Relaxed structures: I4/m Ta4N5(001) on Fm-3m NaF(100)

2 cells of Ta4N5(001) on 9 of NaF(100), with [1-10] along [011]; the film is strained by −0.4% and −0.4% in the plane and +0.3% along its normal. The learned potential PET-MAD placed the film on the substrate, for up to three pairs of terminations. DFT then relaxed up to 6 Å on each side of the interface, with the rest of the substrate held and the rest of the film rigid, and the same atoms of each slab alone.

The interface (72 F, 60 N, 72 Na and 48 Ta atoms), relaxed in r2SCAN+rVV10:
252
Lattice="9.6432 0 0 0 9.6432 0 0 0 43.2" pbc="T T F"
Na 1.608 1.605 6.813
Na 4.822 1.605 6.813
Na 8.037 1.605 6.813
F 0.002 3.213 6.777
F 3.216 3.213 6.777
F 6.431 3.213 6.777
Na 1.608 4.819 6.813
Na 4.822 4.819 6.813
Na 8.037 4.819 6.813
F 0.002 6.427 6.777
F 3.216 6.427 6.777
F 6.431 6.427 6.777
Na 1.608 8.033 6.813
Na 4.822 8.033 6.813
Na 8.037 8.033 6.813
F 0.002 9.641 6.777
F 3.216 9.641 6.777
F 6.431 9.641 6.777
Na 0.006 0.003 9.087
Na 3.22 0.003 9.087
Na 6.435 0.003 9.087
F 1.615 1.611 9.093
F 4.829 1.611 9.093
F 8.044 1.611 9.093
Na 0.006 3.217 9.087
Na 3.22 3.217 9.087
Na 6.435 3.217 9.087
F 1.615 4.825 9.093
F 4.829 4.825 9.093
F 8.044 4.825 9.093
Na 0.006 6.432 9.087
Na 3.22 6.432 9.087
Na 6.435 6.432 9.087
F 1.615 8.04 9.093
F 4.829 8.04 9.093
F 8.044 8.04 9.093
F 0 0 11.381
F 3.214 0 11.381
F 6.429 0 11.381
Na 1.607 1.607 11.381
Na 4.822 1.607 11.381
Na 8.036 1.607 11.381
F 0 3.214 11.381
F 3.214 3.214 11.381
F 6.429 3.214 11.381
Na 1.607 4.822 11.381
Na 4.822 4.822 11.381
Na 8.036 4.822 11.381
F 0 6.429 11.381
F 3.214 6.429 11.381
F 6.429 6.429 11.381
Na 1.607 8.036 11.381
Na 4.822 8.036 11.381
Na 8.036 8.036 11.381
Na 0 0 13.654
Na 3.214 0 13.654
Na 6.429 0 13.654
F 1.607 1.607 13.654
F 4.822 1.607 13.654
F 8.036 1.607 13.654
Na 0 3.214 13.654
Na 3.214 3.214 13.654
Na 6.429 3.214 13.654
F 1.607 4.822 13.654
F 4.822 4.822 13.654
F 8.036 4.822 13.654
Na 0 6.429 13.654
Na 3.214 6.429 13.654
Na 6.429 6.429 13.654
F 1.607 8.036 13.654
F 4.822 8.036 13.654
F 8.036 8.036 13.654
F 0 0 15.927
F 3.214 0 15.927
F 6.429 0 15.927
Na 1.607 1.607 15.927
Na 4.822 1.607 15.927
Na 8.036 1.607 15.927
F 0 3.214 15.927
F 3.214 3.214 15.927
F 6.429 3.214 15.927
Na 1.607 4.822 15.927
Na 4.822 4.822 15.927
Na 8.036 4.822 15.927
F 0 6.429 15.927
F 3.214 6.429 15.927
F 6.429 6.429 15.927
Na 1.607 8.036 15.927
Na 4.822 8.036 15.927
Na 8.036 8.036 15.927
Na 3.187 0.011 18.225
F 1.611 1.613 18.229
F 8.023 1.608 18.198
Na 3.238 3.201 18.22
Na 6.421 3.204 18.238
Na 9.641 3.219 18.233
F 1.629 4.808 18.215
F 4.839 4.84 18.198
F 8.006 4.813 18.245
Na 3.206 6.423 18.208
Na 6.442 6.449 18.23
Na 9.628 6.396 18.227
F 1.6 8.016 18.208
F 4.808 8.046 18.188
Na 6.436 9.641 18.241
Na 9.638 9.639 18.223
F 4.828 1.585 18.262
F 8.033 8.029 18.26
Na 4.887 4.882 20.42
Na 4.748 8.12 20.38
Na 1.609 1.618 20.54
Na 8.034 1.594 20.451
F 0.019 3.187 20.506
F 3.36 3.223 20.491
Na 1.699 4.727 20.509
F 9.622 6.272 20.493
F 3.266 6.449 20.541
Na 1.482 7.926 20.465
F 9.625 9.629 20.472
F 6.423 3.265 20.589
Na 8.031 4.798 20.588
F 6.359 6.537 20.606
F 3.127 9.618 20.567
F 6.364 9.631 20.597
Na 4.824 1.616 20.652
Na 8.051 8.013 20.655
F 8.083 1.598 22.568
F 0.882 7.835 22.601
F 1.881 4.196 22.675
Na 2.538 9.107 22.727
Na 0.523 5.834 22.834
Na 5.628 7.194 22.884
Na 0.243 2.761 22.986
Na 3.923 3.965 22.959
Na 6.316 0.514 23.112
Na 6.937 3.341 23.063
Na 9.156 9.438 23.06
F 5.785 5.178 23.31
F 4.473 9.014 23.335
F 1.297 0.956 23.407
F 5.081 2.265 23.36
F 8.692 4.487 23.408
F 7.356 8.264 23.357
Na 3.144 6.342 24.893
N 3.196 1.518 25.404
N 4.21 4.366 25.441
N 1.198 5.29 25.448
N 8.004 6.346 25.404
N 5.157 7.376 25.431
N 2.124 8.321 25.416
N 6.07 0.464 25.488
N 0.314 2.602 25.473
N 6.943 3.459 25.477
N 9.081 9.216 25.466
Ta 1.261 0.688 25.603
Ta 5.115 2.376 25.607
Ta 8.854 4.422 25.606
Ta 6.081 5.443 25.596
Ta 7.174 8.273 25.605
Ta 4.085 9.243 25.592
Ta 2.298 3.4 25.692
Ta 0.242 7.232 25.694
N 1.292 0.513 27.635
Ta 6.161 0.655 27.631
Ta 0.212 2.389 27.647
N 5.084 2.532 27.633
Ta 7.136 3.38 27.635
N 9.023 4.445 27.639
Ta 4.072 4.488 27.64
N 6.129 5.334 27.619
Ta 1.333 5.468 27.643
N 3.188 6.355 27.609
Ta 5.066 7.209 27.621
Ta 2.323 8.23 27.623
N 6.999 8.245 27.633
N 4.211 9.268 27.619
Ta 8.879 9.321 27.643
N 8.002 1.527 27.668
N 2.183 3.417 27.657
N 0.274 7.359 27.66
Ta 1.316 0.658 29.715
Ta 5.058 2.393 29.716
Ta 2.319 3.393 29.732
Ta 8.869 4.475 29.722
Ta 6.125 5.479 29.703
Ta 0.233 7.214 29.738
Ta 7.14 8.216 29.716
Ta 4.051 9.288 29.711
N 6.062 0.484 29.811
N 3.19 1.52 29.77
N 0.303 2.56 29.815
N 6.969 3.464 29.811
N 4.219 4.416 29.814
N 1.25 5.312 29.812
N 8.003 6.345 29.77
N 5.116 7.38 29.806
N 2.154 8.276 29.804
N 9.043 9.229 29.815
N 1.247 0.478 31.903
Ta 6.122 0.668 31.916
N 8.007 1.522 31.891
Ta 0.245 2.377 31.919
N 5.124 2.573 31.906
Ta 7.155 3.407 31.913
N 2.137 3.459 31.903
N 9.054 4.411 31.904
Ta 4.036 4.46 31.919
N 6.069 5.299 31.903
Ta 1.3 5.49 31.916
N 3.185 6.343 31.891
Ta 5.067 7.198 31.919
N 0.302 7.395 31.906
Ta 2.334 8.228 31.913
N 6.959 8.281 31.903
N 4.232 9.232 31.904
Ta 8.858 9.282 31.919
N 6.125 0.534 34.047
N 3.184 1.522 33.99
N 0.244 2.514 34.05
N 7.014 3.41 34.046
N 4.177 4.46 34.049
N 1.303 5.356 34.047
N 8.005 6.343 33.99
N 5.066 7.335 34.05
N 2.192 8.231 34.046
N 8.998 9.281 34.049
Ta 1.337 0.636 34.06
Ta 5.028 2.407 34.06
Ta 2.296 3.37 34.059
Ta 8.895 4.498 34.061
Ta 6.158 5.458 34.06
Ta 0.206 7.229 34.06
Ta 7.118 8.191 34.059
Ta 4.073 9.319 34.061
Ta 6.024 0.636 36.029
Ta 0.348 2.403 36.031
Ta 7.122 3.508 36.028
Ta 4.068 4.354 36.032
Ta 1.202 5.458 36.029
Ta 5.169 7.224 36.031
Ta 2.3 8.33 36.028
Ta 8.89 9.176 36.032
N 1.2 0.477 36.268
N 5.174 2.558 36.265
N 2.145 3.508 36.268
N 9.048 4.358 36.264
N 6.022 5.298 36.268
N 0.353 7.38 36.265
N 6.966 8.33 36.268
N 4.227 9.18 36.264
N 8.007 1.522 36.379
N 3.185 6.343 36.379

The strained slab of I4/m Ta4N5(001) alone (60 N and 48 Ta atoms), relaxed in r2SCAN+rVV10:
108
Lattice="9.6432 0 0 0 9.6432 0 0 0 25.6" pbc="T T F"
N 3.186 1.512 7.23
N 8.008 6.333 7.23
N 6.037 0.441 7.421
N 0.335 2.581 7.422
N 6.939 3.481 7.421
N 4.255 4.364 7.421
N 1.216 5.263 7.42
N 5.157 7.402 7.422
N 2.117 8.303 7.421
N 9.077 9.185 7.421
Ta 1.239 0.648 7.611
Ta 5.134 2.373 7.611
Ta 2.325 3.458 7.611
Ta 8.87 4.387 7.611
Ta 6.06 5.47 7.611
Ta 0.312 7.195 7.611
Ta 7.146 8.28 7.611
Ta 4.048 9.209 7.611
N 1.289 0.512 9.588
Ta 6.162 0.634 9.603
N 8.007 1.511 9.621
Ta 0.208 2.389 9.603
N 5.083 2.511 9.588
N 2.186 3.409 9.588
Ta 7.129 3.356 9.604
N 9.007 4.436 9.587
Ta 4.063 4.489 9.603
N 6.11 5.334 9.588
Ta 1.341 5.456 9.603
N 3.186 6.333 9.62
Ta 5.029 7.21 9.603
N 0.261 7.333 9.588
Ta 2.308 8.178 9.604
N 7.007 8.23 9.588
N 4.185 9.257 9.587
Ta 8.885 9.31 9.603
Ta 1.314 0.649 11.677
N 3.186 1.511 11.736
Ta 5.057 2.373 11.676
Ta 2.324 3.383 11.677
Ta 8.871 4.461 11.676
Ta 6.136 5.47 11.677
N 8.008 6.333 11.736
Ta 0.236 7.195 11.676
Ta 7.146 8.205 11.677
Ta 4.049 9.283 11.676
N 6.068 0.473 11.771
N 0.306 2.55 11.773
N 6.969 3.451 11.772
N 4.225 4.393 11.773
N 1.246 5.294 11.771
N 5.128 7.372 11.773
N 2.148 8.272 11.772
N 9.047 9.214 11.773
N 8.008 1.51 13.847
N 3.187 6.331 13.847
N 1.249 0.466 13.859
Ta 6.124 0.656 13.872
Ta 0.247 2.365 13.875
N 5.126 2.561 13.862
N 2.139 3.447 13.859
Ta 7.157 3.395 13.869
Ta 4.038 4.448 13.875
N 9.056 4.399 13.86
N 6.071 5.287 13.859
Ta 1.302 5.478 13.872
Ta 5.069 7.186 13.875
N 0.304 7.383 13.862
Ta 2.336 8.216 13.869
N 6.961 8.269 13.859
N 4.234 9.22 13.86
Ta 8.86 9.27 13.875
N 3.186 1.51 15.946
N 8.007 6.331 15.946
N 6.127 0.522 16.003
Ta 1.339 0.624 16.016
Ta 5.03 2.395 16.017
N 0.246 2.502 16.006
Ta 2.298 3.358 16.015
N 7.016 3.398 16.002
N 4.179 4.448 16.005
Ta 8.897 4.486 16.017
N 1.305 5.344 16.003
Ta 6.16 5.446 16.016
Ta 0.208 7.217 16.017
N 5.068 7.323 16.006
N 2.194 8.219 16.002
Ta 7.12 8.179 16.015
Ta 4.075 9.307 16.017
N 9 9.269 16.005
Ta 6.026 0.624 17.985
Ta 0.349 2.391 17.987
Ta 7.123 3.496 17.984
Ta 4.07 4.343 17.988
Ta 1.204 5.446 17.985
Ta 5.171 7.212 17.987
Ta 2.302 8.318 17.984
Ta 8.892 9.164 17.988
N 1.202 0.465 18.224
N 5.176 2.546 18.221
N 2.147 3.496 18.224
N 9.05 4.346 18.22
N 6.024 5.287 18.224
N 0.355 7.368 18.221
N 6.968 8.318 18.224
N 4.229 9.168 18.22
N 8.009 1.51 18.335
N 3.187 6.331 18.335
